Relaxed structures: IrMg on amorphous HfO2

The learned potential PET-MAD made the oxide and the electrode by melting and quenching. DFT then relaxed the atoms toward forces of 0.1 eV/Å.

A periodic stack of oxide and electrode (Hf42Ir33Mg32O84), relaxed in r2SCAN:
191
Lattice="10.5 0 0 0 10.5 0 0 0 26.0238" pbc="T T T"
O 9.073 3.488 0.184
Hf 3.996 6.233 0.209
Hf 5.508 0.633 0.297
O 1.677 2.874 0.9
O 6.96 9.657 0.874
Hf 7.104 7.559 0.985
O 2.712 7.748 1.053
O 10.425 8.033 1.2
O 5.672 6.253 1.439
O 9.17 1.13 1.562
O 0.621 5.159 1.592
O 1.761 0.045 1.786
O 4.568 9.997 1.786
O 6.056 1.613 2.036
O 3.529 5.302 2.067
Hf 10.236 9.879 2.073
O 8.377 6.839 2.506
Hf 2.072 4.003 2.615
Hf 3.027 9.114 2.629
Hf 10.309 6.499 2.849
Hf 6.607 10.186 2.949
O 6.287 8.099 2.972
O 8.525 9.33 3.067
Hf 9.23 2.369 3.228
O 0.718 2.634 3.286
Hf 5.044 6.239 3.356
O 3.261 2.559 3.495
O 8.989 4.276 3.493
O 0.814 8.277 3.461
Hf 5.207 2.435 3.7
O 5.82 4.351 3.849
O 10.328 0.419 3.934
O 3.836 7.785 3.934
O 7.671 1.3 4.069
O 5.098 0.436 4.228
O 1.211 5.169 4.19
Hf 7.897 7.807 4.427
O 2.383 10.158 4.462
Hf 1.519 1.511 4.74
O 9.415 6.489 4.806
O 3.872 5.456 5.101
O 6.189 6.683 5.15
O 7.044 9.602 5.152
O 9.633 2.456 5.365
Hf 0.955 8.929 5.372
Hf 9.322 4.537 5.505
Hf 8.881 0.387 5.564
O 9.435 8.916 5.658
O 5.406 2.528 5.802
O 2.139 2.981 5.965
Hf 5.688 4.661 6.024
Hf 2.066 4.922 6.035
Hf 5.76 0.38 6.099
Hf 4.095 7.45 6.136
O 2.059 7.459 6.128
O 0.665 0.323 6.378
O 7.659 4.565 6.572
O 4.63 9.354 6.721
O 0.221 4.871 6.949
O 7.541 0.851 7.016
Mg 1.131 0.868 8.214
Ir 4.708 5.948 8.185
Mg 7.177 4.814 8.62
Mg 4.752 8.954 8.688
Mg 10.224 4.295 8.84
Mg 7.285 1.159 8.925
Mg 4.359 3.443 8.924
Mg 2.418 5.592 9.33
Ir 2.491 8.18 9.82
Ir 1.915 3.012 9.981
Mg 6.514 7.252 10.058
Ir 10.294 1.815 10.251
Ir 8.269 3.122 10.469
Mg 3.529 0.471 10.589
Mg 0.085 7.442 10.604
Ir 6.092 9.931 10.704
Ir 0.931 10.032 10.653
Ir 8.597 5.646 10.802
Mg 8.739 10.204 10.811
Ir 5.799 4.759 11.132
Mg 6.022 2.018 11.48
Ir 3.611 3.626 11.617
Mg 3.737 6.395 11.791
Mg 0.376 4.387 11.912
Ir 8.268 7.97 11.953
Ir 2.411 8.642 12.271
Mg 1.409 1.508 12.358
Mg 7.771 4.291 12.876
Ir 4.674 10.025 12.885
Mg 9.024 1.654 13.249
Mg 10.394 9.132 13.245
Ir 7.286 9.874 13.165
Ir 9.596 6.355 13.277
Mg 6.292 7.082 13.361
Ir 3.636 1.953 13.637
Ir 2.408 4.256 13.832
Ir 1.606 6.647 13.829
Ir 6.043 1.533 14.026
Mg 5.128 4.209 14.009
Ir 3.856 7.879 14.248
Ir 9.956 3.975 14.509
Mg 2.419 10.108 14.564
Ir 1.266 2.111 14.911
Mg 8.223 8.335 15.212
Ir 7.511 3.187 15.284
Ir 7.981 5.676 15.353
Mg 5.531 9.666 15.381
Ir 7.913 0.516 15.502
Ir 10.385 0.196 15.59
Ir 10.325 6.675 15.741
Ir 3.538 5.771 15.763
Ir 5.771 7.137 16.071
Ir 3.487 3.008 16.207
Mg 1.281 4.455 16.353
Ir 5.82 4.598 16.608
Mg 9.534 2.422 16.719
Ir 3.197 8.358 16.69
Ir 0.734 8.697 16.679
Mg 5.911 1.753 16.794
Mg 2.421 0.68 17.151
Mg 8.879 9.843 17.699
Mg 7.631 6.342 17.885
Mg 1.346 6.735 18.147
Mg 4.354 6.308 18.234
Mg 5.254 8.78 18.234
Hf 4.475 3.38 18.615
O 5.837 1.877 18.823
O 8.833 0.535 19.264
O 6.569 9.471 19.454
O 3.444 5.074 19.611
O 0.617 5.691 19.664
O 8.064 6.979 19.75
O 5.185 7.314 19.811
Hf 6.939 0.827 20.07
O 3.179 2.498 20.132
Hf 1.697 3.949 20.135
Hf 10.491 0.511 20.377
O 0.28 2.517 20.476
O 1.931 10.453 20.577
O 5.902 4.764 20.842
Hf 9.655 6.406 20.849
Hf 6.801 8.127 20.99
O 10.28 8.943 20.994
Hf 4.426 6.092 21.316
O 7.723 2.12 21.426
O 5.437 0.912 21.544
O 9.107 4.579 21.482
Hf 3.473 1.011 21.567
O 2.586 6.915 21.666
Hf 1.709 8.708 21.792
O 7.525 9.924 21.878
Hf 7.202 3.969 22.002
O 1.433 4.136 22.062
O 10.117 0.812 22.289
O 8.351 7.459 22.329
O 5.385 7.609 22.423
O 3.432 9.588 22.404
O 0.238 6.753 22.529
Hf 10.238 2.913 22.614
O 3.82 4.946 22.908
Hf 9.322 9.329 22.992
O 3.045 2.023 23.137
Hf 6.886 1.093 23.26
O 5.913 2.999 23.398
Hf 1.847 5.735 23.396
O 0.881 9.118 23.511
O 7.477 5.181 23.578
O 8.473 2.723 23.708
O 10.357 4.559 23.907
Hf 9.143 6.381 24.097
Hf 4.356 8.743 24.068
O 8.408 0.143 24.216
Hf 4.054 3.392 24.271
O 5.552 10.4 24.314
O 2.927 7.244 24.454
O 0.489 2.169 24.732
O 9.31 8.238 24.687
O 2.549 4.626 25.111
O 0.596 6.38 25.141
Hf 7.243 4.063 25.229
O 2.849 9.797 25.232
O 6.988 1.88 25.52
O 5.271 4.524 25.541
O 5.344 7.683 25.509
Hf 9.166 1.449 25.569
Hf 1.136 8.335 25.56
O 3.92 1.831 25.746
Hf 0.511 4.185 25.847
O 7.997 6.024 25.83
O 0.15 10.353 25.941
Hf 1.969 1.007 25.974

A periodic stack of oxide and electrode (Hf42Ir33Mg32O84), relaxed in r2SCAN:
191
Lattice="10.5 0 0 0 10.5 0 0 0 24.6733" pbc="T T T"
O 4.312 1.34 0.111
O 6.607 8.96 0.107
Hf 5.035 3.269 0.195
Hf 7.281 0.358 0.272
O 9.17 8.288 0.301
O 6.857 2.3 0.569
O 0.736 6.052 0.981
Hf 2.188 7.618 1.018
O 3.563 9.393 1.067
O 8.969 0.232 1.367
O 9.36 3.397 1.468
O 2.011 1.132 1.58
Hf 5.225 8.375 1.605
Hf 0.04 1.557 1.749
O 3.77 3.114 1.8
O 6.656 6.903 1.775
O 5.832 4.294 1.875
O 3.779 6.752 1.947
O 5.929 10.46 1.969
Hf 4.013 1.017 2.159
O 1.18 8.696 2.303
Hf 7.525 3.26 2.378
Hf 9.648 8.8 2.409
Hf 10.259 5.022 2.622
O 9.203 6.799 2.6
Hf 4.074 4.863 2.898
O 1.91 4.87 3.1
O 7.901 8.976 3.335
O 10.492 0.296 3.371
O 0.136 2.877 3.491
O 8.107 4.787 3.472
O 7.982 1.71 3.585
O 5.283 1.69 3.709
Hf 7.305 6.729 3.735
O 5.529 8.449 3.697
O 3.406 10.386 3.746
Hf 6.718 0.021 4.005
O 5.419 5.689 4.251
O 10.44 8.367 4.446
Hf 1.543 9.873 4.45
O 2.581 7.957 4.544
O 3.736 3.689 4.591
O 10.498 5.337 4.639
Hf 1.577 3.746 4.836
Hf 9.668 1.533 4.961
O 2.057 1.735 4.992
Hf 4.043 1.563 5.325
Hf 1.154 6.796 5.316
Hf 4.322 8.599 5.288
O 8.166 0.062 5.525
O 7.798 7.433 5.571
O 5.425 10.397 5.65
O 0.203 0.005 5.983
O 2.383 5.321 5.996
O 10.36 3.063 6.116
Hf 4.783 4.868 6.167
Hf 9.139 8.822 6.254
O 2.946 9.897 6.26
O 4.704 7.1 6.548
O 4.765 2.829 6.717
O 6.712 5.057 6.723
O 0.529 7.844 6.848
Hf 8.497 4.049 7.066
Mg 7.717 0.81 7.357
Mg 6.853 7.045 7.431
Mg 1.218 9.873 7.687
Mg 0.428 2.435 7.945
Mg 4.101 10.153 7.949
Mg 10.482 6.844 8.42
Mg 3.853 7.111 8.467
Mg 4.956 2.496 8.683
Ir 8.439 8.975 8.721
Ir 7.875 2.835 9.15
Mg 2.249 4.585 9.232
Ir 9.814 4.509 9.341
Ir 2.345 1.184 9.401
Ir 9.753 0.723 9.501
Ir 5.893 8.757 9.501
Ir 7.075 0.498 9.801
Ir 2.719 9.179 9.946
Ir 0.203 8.934 10.067
Mg 5.089 4.977 10.274
Ir 4.604 0.376 10.43
Ir 1.72 6.883 10.505
Ir 0.808 2.824 10.601
Ir 9.32 6.77 10.696
Ir 7.738 4.642 10.979
Ir 6.797 7.001 11.018
Ir 6.073 2.634 11.15
Ir 3.462 2.793 11.057
Ir 4.269 7.335 11.08
Mg 8.47 9.262 11.639
Mg 0.934 0.351 11.749
Mg 8.909 1.972 11.66
Mg 10.257 4.723 12.089
Mg 2.818 5.312 12.233
Ir 6.558 0.528 12.455
Ir 0.222 7.455 12.675
Mg 3.864 0.754 12.908
Mg 2.722 8.339 12.881
Mg 1.775 2.915 13.191
Mg 5.41 5.868 13.197
Mg 8.256 6.465 13.227
Mg 5.85 8.646 13.172
Ir 4.59 3.368 13.34
Mg 7.29 3.494 13.443
Ir 10.275 9.602 13.847
Ir 10.063 1.748 14.091
Ir 8.064 0.11 14.281
Ir 1.026 5.774 14.338
Ir 1.775 0.471 14.616
Ir 9.726 4.213 14.658
Mg 5.791 1.193 14.918
Ir 3.221 4.781 14.967
Ir 4.05 7.278 15.217
Ir 1.65 8.369 15.241
Ir 6.55 7.171 15.325
Ir 3.515 2.139 15.384
Mg 9.579 7.362 15.539
Mg 8.384 2.328 15.902
Ir 7.697 5.073 15.871
Mg 1.172 3.13 16.058
Mg 5.396 3.912 16.375
Mg 7.263 9.397 16.384
Mg 3.528 9.802 16.371
Mg 0.185 10.182 16.663
Mg 2.043 6.3 16.868
O 8.885 2.048 17.727
Mg 5.567 6.829 17.665
Hf 3.376 2.045 17.948
O 1.405 2.595 18.004
O 6.679 10.311 18.056
O 5.294 2.769 18.24
Hf 8.135 5.151 18.328
O 3.68 0.135 18.356
Hf 7.136 1.784 18.667
O 0.192 0.128 18.759
O 4.682 5.394 18.788
O 1.851 5.968 18.821
O 4.482 8.053 18.847
O 7.183 6.806 18.947
O 9.967 4.414 18.997
Hf 10.33 2.209 19.13
Hf 5.263 9.851 19.321
O 7.208 3.771 19.462
O 9.707 7.539 19.492
Hf 3.467 6.662 19.826
Hf 5.209 3.948 20.089
Hf 0.248 5.891 20.093
O 8.549 1.441 20.193
O 3.474 2.778 20.166
Hf 0.121 9.239 20.159
O 5.956 1.082 20.264
O 1.746 7.956 20.441
Hf 7.811 7.507 20.739
O 6.19 8.903 20.896
O 0.662 2.529 20.977
O 8.819 5.742 21.141
O 3.686 5.048 21.169
O 6.103 5.642 21.365
O 8.982 9.139 21.363
O 1.18 5.15 21.682
O 4.046 7.511 21.717
Hf 7.286 1.466 21.812
Hf 2.446 3.432 21.769
O 0.846 10.008 21.934
O 6.156 3.136 21.973
Hf 7.604 4.668 22.414
Hf 2.212 8.244 22.433
O 8.661 2.954 22.463
O 0.156 7.463 22.624
Hf 10.446 2.017 22.829
O 7.265 7.524 22.764
Hf 5.505 8.909 22.841
O 2.228 1.772 22.872
Hf 4.599 5.827 22.92
O 3.591 9.699 22.915
O 6.221 0.295 23.089
O 8.701 0.532 23.248
Hf 9.941 9.305 23.333
O 3.74 4.064 23.513
O 0.594 3.653 23.672
Hf 0.43 5.652 23.653
O 2.442 6.62 23.717
O 8.875 5.559 23.934
O 6.259 5.046 23.983
O 4.979 7.377 24.212
Hf 2.499 0.392 24.264
O 1.419 9.007 24.252
O 0.384 0.804 24.417
Hf 7.576 6.966 24.653

A periodic stack of oxide and electrode (Hf42Ir33Mg32O84), relaxed in r2SCAN:
191
Lattice="10.5 0 0 0 10.5 0 0 0 24.6978" pbc="T T T"
Hf 4.901 4.448 0.134
Hf 0.44 4.507 0.393
Hf 1.712 0.166 0.459
Hf 6.088 9.216 0.519
O 6.898 4.95 0.801
O 7.507 2.162 0.984
O 9.752 3.139 1.238
O 1.424 6.325 1.24
O 9.388 5.757 1.286
O 1.951 8.838 1.32
Hf 9.19 0.955 1.411
O 4.548 3.008 1.509
O 7.06 7.628 1.454
O 4.269 5.822 1.65
O 3.248 0.548 1.73
O 1.863 3.946 1.835
Hf 10.368 7.633 1.852
Hf 5.753 1.504 1.971
Hf 8.093 4.005 2.085
O 0.773 1.102 2.243
O 9.632 9.514 2.165
O 4.83 8.803 2.253
O 7.008 10.303 2.257
Hf 5.572 6.947 2.73
Hf 2.804 2.263 2.951
Hf 2.569 5.628 2.983
Hf 3.148 9.358 3.146
O 6.809 2.735 3.377
O 6.623 5.264 3.39
O 8.907 1.139 3.483
O 1.594 7.822 3.466
O 4.659 1.123 3.568
O 9.186 4.623 3.697
O 9.369 7.412 3.659
Hf 8.2 9.35 3.71
O 3.681 4.07 3.872
O 4.036 6.774 4.06
O 6.906 7.845 4.166
O 2.264 0.369 4.265
Hf 0.281 0.89 4.314
O 1.127 2.807 4.391
O 1.334 5.422 4.64
Hf 7.989 6.116 4.691
Hf 5.642 4.175 5.017
O 10.16 9.521 5.042
Hf 7.67 1.866 5.091
O 4.191 9.34 5.058
Hf 0.623 7.494 5.232
Hf 10.127 4.028 5.438
O 7.611 10.366 5.38
Hf 4.125 0.913 5.488
O 7.735 3.964 5.61
Hf 2.587 3.595 5.735
O 9.626 2.011 5.769
O 5.716 2.213 5.779
O 6.209 6.027 5.828
O 9.664 6.089 5.946
Hf 4.393 7.57 6.08
O 2.329 7.63 6.21
O 4.188 4.569 6.415
O 2.874 1.844 6.734
O 0.984 4.005 6.963
Mg 8.869 9.793 6.982
Mg 6.641 5.964 7.768
Mg 9.613 6.552 7.876
Mg 2.205 8.294 8.147
Mg 4.04 5.174 8.323
Mg 2.728 1.529 8.597
Mg 5.655 10.086 8.62
Ir 4.821 7.616 8.677
Mg 9.587 2.195 8.879
Mg 1.203 4.211 8.997
Ir 10.273 8.796 9.124
Ir 8.214 0.14 9.413
Mg 6.576 2.294 9.413
Ir 8.412 4.706 9.404
Mg 7.673 8.054 9.539
Ir 5.99 4.868 10.105
Ir 3.746 3.591 10.337
Ir 2.041 9.936 10.298
Mg 10.167 6.404 10.488
Ir 4.11 0.997 10.627
Ir 1.341 1.995 10.685
Mg 2.746 6.88 10.751
Ir 4.383 9.006 10.871
Ir 10.149 0.085 11.007
Ir 9.945 3.814 11.118
Ir 6.067 7.025 11.294
Ir 8.425 1.909 11.549
Mg 6.526 10.432 11.512
Ir 1.813 4.424 11.747
Ir 0.495 8.316 11.826
Ir 5.865 2.724 11.953
Mg 7.678 4.796 12.212
Mg 4.608 5.073 12.648
Mg 3.336 2.362 12.686
Mg 8.312 7.629 12.736
Mg 1.978 10.143 12.971
Ir 10.293 5.666 13.056
Ir 4.532 7.886 13.077
Mg 0.435 2.407 13.332
Ir 2.211 6.691 13.329
Mg 9.235 10.495 13.494
Ir 7.427 2.257 13.899
Mg 4.704 10.435 13.929
Ir 2.62 4.265 14.33
Ir 0.221 8.104 14.325
Ir 9.038 3.94 14.541
Ir 2.564 1.429 14.884
Ir 5.024 2.504 14.891
Ir 2.848 8.628 15.018
Ir 4.083 6.206 15.129
Ir 8.926 6.497 15.196
Mg 6.284 8.076 15.222
Ir 6.918 0.321 15.39
Mg 6.512 4.957 15.375
Ir 8.864 9.226 15.691
Ir 9.438 1.378 15.892
Mg 1.159 6.201 15.902
Mg 0.926 3.196 15.968
Mg 0.95 10.102 16.071
Mg 4.488 0.566 16.72
Mg 3.703 3.882 16.788
Mg 7.202 2.418 16.878
Ir 9.234 4.386 16.94
Mg 3.389 7.483 17.245
Mg 8.547 7.069 17.621
O 1.795 3.102 17.804
O 0.935 10.177 18.098
O 1.586 6.727 18.219
Hf 0.223 1.538 18.257
O 4.314 4.319 18.731
O 9.631 5.451 18.802
O 4.462 7.784 18.807
O 4.59 0.882 18.893
O 6.844 2.49 18.899
Hf 0.925 4.593 18.9
O 7.032 6.4 18.964
O 9.305 8.131 19.143
Hf 0.859 8.427 19.1
Hf 7.952 4.434 19.294
O 9.428 0.863 19.59
Hf 5.044 6.052 19.647
Hf 4.945 2.748 19.8
Hf 4.645 9.588 19.826
O 2.598 9.347 19.907
O 6.827 9.695 19.902
O 0.567 2.859 20.063
Hf 7.631 1.024 20.189
Hf 7.769 7.862 20.393
O 6.191 4.397 20.591
O 8.533 3.137 20.816
O 1.111 5.265 20.9
O 8.45 5.809 21.024
O 5.756 7.65 20.996
O 0.776 8.074 21.101
O 3.547 2.869 21.287
O 3.952 5.738 21.298
O 6.072 1.651 21.541
O 4.172 10.38 21.627
Hf 10.238 2.243 21.813
O 0.479 0.344 21.913
Hf 10.319 6.445 21.916
Hf 2.194 9.662 21.896
O 8.913 8.144 22.025
O 8.437 0.552 22.093
Hf 7.546 4.333 22.333
Hf 2.59 4.631 22.366
O 3.074 7.956 22.485
Hf 4.294 1.731 22.837
Hf 4.974 7.21 22.797
O 0.814 3.45 23.115
O 8.649 2.853 23.238
Hf 9.621 9.646 23.247
O 6.293 5.696 23.26
O 9.065 5.413 23.373
O 1.182 6.017 23.419
O 2.735 0.635 23.52
O 5.987 3.126 23.514
Hf 7.271 1.471 23.552
O 6.723 8.15 23.624
O 1.14 9.047 23.695
O 3.455 3.365 23.778
O 3.667 5.824 23.834
Hf 2.434 7.51 24.41
O 5.519 0.662 24.548
O 10.382 0.725 24.489
Hf 7.888 6.619 24.546
O 4.379 8.264 24.538
O 8.067 10.318 24.553
O 9.513 7.97 24.67

A periodic stack of oxide and electrode (Hf42Ir33Mg32O84), relaxed in r2SCAN:
191
Lattice="10.5 0 0 0 10.5 0 0 0 25.0986" pbc="T T T"
O 5.034 0.761 0.335
O 9.102 9.062 0.25
Hf 3.725 7.376 0.405
Hf 3.579 2.344 0.563
Hf 7.552 7.728 0.634
O 1.662 1.697 0.86
O 8.799 3.138 1.033
O 5.565 8.149 1.114
O 7.588 0.52 1.225
O 4.577 5.708 1.156
O 9.474 6.881 1.224
O 1.917 6.64 1.287
O 3.333 9.22 1.365
O 7.118 5.735 1.516
O 0.837 9.777 1.749
O 6.08 3.461 1.756
Hf 9.102 5.003 1.88
Hf 5.422 10.083 1.915
O 3.312 3.707 2.196
Hf 9.365 9.926 2.191
O 3.787 1.079 2.443
Hf 7.552 2.191 2.441
O 0.385 4.126 2.473
O 7.559 8.802 2.495
Hf 2.022 5.311 2.782
Hf 5.455 5.229 2.921
Hf 2.41 10.04 3.018
O 9.428 1.235 3.059
O 6.253 0.854 3.403
O 8.631 6.095 3.54
O 3.723 6.178 3.501
O 8.498 3.583 3.731
O 4.535 9.466 3.758
O 1.739 1.286 3.943
Hf 3.54 2.532 3.884
O 9.758 8.793 3.881
Hf 0.107 2.521 4.246
O 6.041 6.828 4.207
Hf 7.825 7.863 4.281
O 5.144 3.811 4.444
O 1.144 6.266 4.404
O 2.138 3.795 4.582
O 2.196 8.711 4.588
Hf 4.081 7.669 4.872
Hf 5.687 0.065 5.295
Hf 8.737 5.023 5.251
Hf 0.345 8.02 5.447
O 7.498 9.555 5.358
O 4.245 1.585 5.569
O 10.415 4.188 5.699
O 7.074 1.598 5.796
O 9.999 1.637 5.823
O 8.948 7.008 5.806
Hf 1.709 5.209 6.098
O 5.081 8.786 6.192
O 3.428 6.343 6.26
Hf 5.864 3.076 6.388
Hf 8.686 0.314 6.475
O 7.316 4.497 6.497
O 10.365 9.519 6.656
O 0.755 6.689 7.06
Mg 3.131 1.682 7.334
Mg 4.096 6.162 8.109
Mg 5.653 8.78 8.063
Ir 5.541 1.165 8.448
Mg 7.366 5.069 8.436
Mg 0.426 10.073 8.476
Ir 7.789 0.005 8.829
Mg 10.224 6.661 8.771
Ir 5.093 3.748 8.904
Mg 2.431 3.786 9.15
Ir 3.45 10.36 9.121
Mg 10.063 3.212 9.842
Ir 8.016 8.216 9.811
Mg 7.302 2.373 9.95
Ir 6.039 6.7 9.862
Ir 3.73 8.002 10.109
Ir 1.626 1.481 10.241
Mg 4.446 1.83 10.705
Ir 3.717 5.446 10.743
Ir 1.699 9.454 10.722
Mg 5.808 9.773 10.675
Ir 8.696 5.585 10.85
Mg 9.52 0.379 10.961
Ir 10.207 8.098 11.007
Mg 6.069 4.406 11.53
Ir 2.588 3.244 11.838
Mg 0.739 5.037 11.791
Ir 2.231 7.3 12.088
Ir 8.602 3.192 12.17
Ir 6.644 1.327 12.263
Mg 5.024 7.149 12.41
Mg 2.569 0.527 12.645
Mg 7.789 8.447 12.623
Ir 0.338 2.135 12.738
Ir 9.84 6.798 13.051
Ir 3.292 5.211 13.32
Ir 7.774 5.435 13.38
Mg 0.606 9.121 13.545
Mg 4.619 2.435 13.589
Mg 5.285 9.922 13.63
Mg 8.662 0.948 13.886
Ir 3.216 8.156 14.339
Ir 5.444 5.04 14.352
Ir 7.132 3.119 14.455
Mg 9.857 4.019 14.47
Ir 1.265 6.199 14.592
Ir 6.224 7.471 14.782
Ir 0.883 1.051 14.923
Mg 2.258 3.462 15.065
Ir 3.106 0.043 15.173
Ir 8.809 7.707 15.203
Ir 7.139 9.746 15.489
Ir 5.319 1.06 15.803
Ir 9.69 10.092 15.924
Mg 3.774 6.225 15.995
Ir 4.939 3.488 16.202
Mg 7.784 5.395 16.193
Mg 1.371 8.557 16.33
Mg 7.972 1.682 16.526
Mg 4.765 9.027 16.731
Mg 0.993 5.452 17.004
Mg 3.24 1.662 17.523
Mg 7.826 9.109 17.82
Ir 3.4 4.452 17.902
Hf 0.051 0.419 18.2
O 8.979 1.804 18.232
Mg 5.947 4.589 18.283
O 1.08 9.085 18.267
O 7.947 4.836 18.373
O 0.512 6.184 18.695
O 4.278 8.702 18.82
O 8.529 7.917 19.275
O 6.751 10.026 19.349
O 5.91 6.269 19.395
O 3.718 1.284 19.51
Hf 8.228 3.077 19.522
Hf 4.052 6.777 19.496
Hf 0.136 7.937 19.536
O 6.14 3.127 19.725
O 9.637 10.036 19.973
O 2.915 5.162 20.102
Hf 7.838 6.159 20.052
Hf 4.854 10.197 20.068
Hf 4.123 3.271 20.16
O 1.061 1.112 20.284
O 10.105 3.292 20.329
Hf 0.898 4.852 20.314
O 9.748 6.036 20.82
O 1.553 7.624 20.856
Hf 7.867 9.373 20.884
O 7.97 1.805 21.093
O 7.838 4.482 21.249
O 4.24 7.188 21.509
O 7.345 7.474 21.537
O 3.309 9.757 21.47
Hf 9.981 1.357 21.553
O 2.604 3.101 21.604
Hf 2.516 1.104 21.694
O 4.819 1.447 21.781
O 4.918 4.2 21.821
O 5.924 9.555 21.773
Hf 6.524 2.955 22.193
O 0.992 4.922 22.288
O 8.861 10.268 22.443
Hf 2.603 8.053 22.452
O 0.901 0.612 22.822
Hf 9.437 4.97 22.752
Hf 5.843 7.568 22.916
O 9.925 2.851 23.121
Hf 3.152 4.58 23.117
O 9.688 6.859 23.323
Hf 5.071 0.159 23.457
O 6.752 1.355 23.524
O 7.418 4.04 23.652
O 4.76 6.001 23.8
O 2.376 6.453 23.8
O 4.215 8.639 23.788
O 3.115 0.847 23.861
O 1.401 8.665 24.106
O 7.087 6.563 24.188
O 6.761 9.173 24.151
Hf 8.192 0.162 24.325
O 4.662 3.443 24.314
O 2.152 3.598 24.54
Hf 1.34 0.04 24.815
Hf 0.363 6.983 24.84
O 10.203 4.926 24.891
O 9.996 0.915 24.999
Hf 0.141 2.929 25.048
Hf 6.077 4.829 24.951
